Relaxed structures from a DFT study of gaseous BiBr3; name: bismuth tribromide

They can include metastable forms and fragments. An ion may have rearranged or come apart. Learned potentials proposed many of the starting structures.

The neutral form of BiBr3 (1 Bi and 3 Br atoms, singlet), relaxed in ωB97X-D3(BJ):
4
pbc="F F F"
Bi -0.766 -0.067 -0.544
Br 1.323 -1.392 -1.158
Br 0.344 2.203 -0.207
Br -0.901 -0.744 1.91

The cation of BiBr3 (1 Bi and 3 Br atoms, charge +1, doublet), relaxed in ωB97X-D3(BJ):
4
pbc="F F F"
Bi -1.084 -0.12 -0.429
Br 1.317 -0.935 -1.116
Br 0.735 1.774 -0.432
Br -0.967 -0.719 1.976

The anion of BiBr3 (1 Bi and 3 Br atoms, charge -1, doublet), relaxed in ωB97X-D3(BJ):
4
pbc="F F F"
Bi -0.283 0.174 0.08
Br 1.909 -1.16 -0.507
Br 0.069 2.584 -1.294
Br -1.695 -1.599 1.721
